Relaxed structures from a DFT study of a stack of MoS2, WS2 and MoS2 (bottom to top) in AbA BaB AbA stacking; sites lettered from the bottom, anions in capitals, strained to a common lattice

They can include metastable forms, forms that only their symmetry keeps from distorting, and reference structures, such as a clean host or a free molecule. Many lattices were held, and may come from another functional.

A free-standing sheet (2 Mo, 6 S and 1 W atoms), relaxed in r2SCAN+rVV10:
9
Lattice="2.747 -1.586 0 2.747 1.586 0 0 0 30" pbc="T T F"
S 0 0 7.193
Mo 1.831 0 8.751
S 0 0 10.31
S 1.831 0 13.434
W 0 0 15
S 1.831 0 16.566
S 0 0 19.69
Mo 1.831 0 21.249
S 0 0 22.807

A free-standing sheet (2 Mo, 6 S and 1 W atoms), relaxed in rev-vdW-DF2:
9
Lattice="2.7415 -1.5828 0 2.7415 1.5828 0 0 0 30" pbc="T T F"
S 0 0 7.224
Mo 1.828 0 8.794
S 0 0 10.366
S 1.828 0 13.418
W 0 0 15
S 1.828 0 16.582
S 0 0 19.634
Mo 1.828 0 21.206
S 0 0 22.776

A free-standing sheet (2 Mo, 6 S and 1 W atoms), relaxed in optB86b-vdW:
9
Lattice="2.7398 -1.5818 0 2.7398 1.5818 0 0 0 30" pbc="T T F"
S 0 0 7.209
Mo 1.827 0 8.78
S 0 0 10.352
S 1.827 0 13.418
W 0 0 15
S 1.827 0 16.582
S 0 0 19.648
Mo 1.827 0 21.22
S 0 0 22.791

A free-standing sheet (2 Mo, 6 S and 1 W atoms), relaxed in LDA:
9
Lattice="2.7055 -1.562 0 2.7055 1.562 0 0 0 30" pbc="T T F"
S 0 0 7.379
Mo 1.804 0 8.934
S 0 0 10.492
S 1.804 0 13.43
W 0 0 15
S 1.804 0 16.57
S 0 0 19.508
Mo 1.804 0 21.066
S 0 0 22.621
